Tetragonal BeLi2Br4 from first principles

BeLi2Br4 was modelled from BeCu2Br4 (I-42m; itself a constructed crystal) by replacing Cu by Li.

Method
r2SCAN: meta-GGA DFT (our DFT code), gave the structure
HSE06: hybrid DFT (VASP), relaxed for itself
PBEsol: plane-wave DFT (our DFT code), relaxed for itself

Computing times, on virtual CPUs of a shared AMD EPYC server
Method | k-points | One run
r2SCAN (our DFT code) | 6×6×6 | 42 s on 1 CPU
PBEsol (our DFT code) | 6×6×6 | 21 s on 1 CPU
SCAN+rVV10 (VASP) | 6×6×6 | not given
rSCAN (VASP) | 6×6×6 | not given
HSE06 (VASP) | 3×3×3 | not given
M06-SX (VASP) | 3×3×3 | not given
One run is the wall time to compute the 7-atom cell from scratch, at fixed geometry with those k-points, plus any analysis of its bands, orbitals and charges, which differs between methods. Semilocal runs correct the energies, forces and stresses of HSE06 (VASP) and M06-SX (VASP) for a coarse k-mesh, and a single run's time leaves them out.

The formation energy's elemental references include the Br2 molecule. The HSE06 k-mesh is coarse, which can put its gap about 0.05 eV off.

Structure
The crystal is tetragonal (I-42m). Its primitive cell in extended XYZ format, in Å:
7
Lattice="-2.9913 2.9913 5.1449 2.9913 -2.9913 5.1449 2.9913 2.9913 -5.1449" pbc="T T T"
Be 0 0 0
Li 2.991 0 2.572
Li 0 2.991 2.572
Br -1.691 1.691 6.347
Br 1.691 1.691 3.943
Br 1.691 -1.691 6.347
Br 1.3 1.3 -1.202

Li has 4 Br at 2.54 Å; Be has 4 Br at 2.20 Å.

Properties
Band gap (eV): r2SCAN gives 5.79, HSE06 gives 6.32, PBEsol gives 5.01
Formation energy (eV/atom): r2SCAN gives −1.595, HSE06 gives −1.506, PBEsol gives −1.443
Volume per atom (Å³): r2SCAN gives 26.31, HSE06 gives 26.70, PBEsol gives 25.75
Mean static permittivity: r2SCAN gives 4.6, PBEsol gives 4.8
Bulk modulus (GPa): PBEsol gives 14
Harmonic-mean electron mass (m_e): r2SCAN gives 0.385, HSE06 gives 0.382, PBEsol gives 0.374

In r2SCAN the gap is indirect; the valence edge is mainly Br p; the conduction edge is mainly Li s and Br s. The cohesive energies that follow leave out zero-point motion and spin-orbit coupling. Auxiliary-field quantum Monte Carlo (AFQMC, in our DFT code with VASP) gives a cohesive energy of 3.31 ± 0.05 eV/atom at the r2SCAN geometry, while PBEsol gives 3.29, r2SCAN gives 3.25, Hartree-Fock gives 2.48 and the RPA on Hartree-Fock's orbitals gives 3.14.

Stability
At 0 K, r2SCAN finds no imaginary vibration at the zone centre.